Relaxed point defects in FeIr8 (I4/mmm)

Each is one defect in a periodic cell, named by the atoms that it adds and removes. Nearby atoms may have rearranged, and its site needn't be the most stable one. Unless it was free, the lattice is the bulk crystal's, which may come from another functional.

One Fe vacancy (Fe7Ir64, net moment 11.7 μB), relaxed in r2SCAN:
71
Lattice="-8.1178 0 7.6542 0 8.1178 7.6542 -16.2356 16.2356 15.3085" pbc="T T T"
Ir -1.342 1.342 1.899
Ir -2.705 2.705 3.815
Fe -4.059 4.059 5.734
Ir -8.118 2.67 7.654
Ir -5.422 2.696 7.654
Ir -8.118 5.403 7.654
Ir -5.409 5.409 7.654
Ir -2.696 5.422 7.654
Fe -8.118 8.118 7.654
Ir -5.403 8.118 7.654
Ir -2.67 8.118 7.654
Ir -9.481 4.058 9.569
Ir -6.755 4.058 9.569
Ir -9.464 6.771 9.568
Ir -6.771 6.771 9.568
Ir -4.058 6.755 9.569
Ir -9.464 9.464 9.568
Ir -6.771 9.464 9.568
Ir -4.058 9.481 9.569
Ir -10.822 5.413 11.493
Ir -8.118 5.423 11.485
Ir -10.812 8.118 11.485
Fe -8.118 8.118 11.498
Ir -5.423 8.118 11.485
Ir -10.822 10.822 11.493
Ir -8.118 10.812 11.485
Ir -5.413 10.822 11.493
Ir -12.176 6.755 13.393
Ir -9.46 6.776 13.41
Ir -12.176 9.481 13.393
Ir -9.46 9.46 13.41
Ir -6.776 9.46 13.41
Fe -12.177 12.177 13.388
Ir -9.481 12.176 13.393
Ir -6.755 12.176 13.393
Ir -16.236 10.832 15.308
Ir -13.527 10.826 15.308
Ir -10.814 10.814 15.308
Ir -13.54 13.54 15.308
Ir -10.826 13.527 15.308
Ir -16.236 13.566 15.308
Ir -13.566 16.236 15.308
Ir -10.832 16.236 15.308
Ir -17.598 12.178 17.224
Ir -14.873 12.178 17.224
Fe -12.177 12.177 17.228
Ir -17.578 14.893 17.207
Ir -14.893 14.893 17.207
Ir -12.178 14.873 17.224
Ir -14.893 17.578 17.207
Ir -12.178 17.598 17.224
Ir -18.94 13.531 19.124
Ir -16.236 13.541 19.132
Ir -13.531 13.531 19.124
Ir -18.93 16.236 19.132
Fe -16.236 16.236 19.119
Ir -13.541 16.236 19.132
Ir -16.236 18.93 19.132
Ir -13.531 18.94 19.124
Ir -20.295 14.873 21.048
Ir -17.582 14.889 21.049
Ir -14.889 14.889 21.049
Ir -20.295 17.598 21.048
Ir -17.582 17.582 21.049
Ir -14.889 17.582 21.049
Ir -17.598 20.295 21.048
Ir -14.873 20.295 21.048
Ir -18.944 18.944 22.963
Fe -20.294 20.294 24.883
Ir -21.649 21.649 26.802
Ir -23.011 23.011 28.718
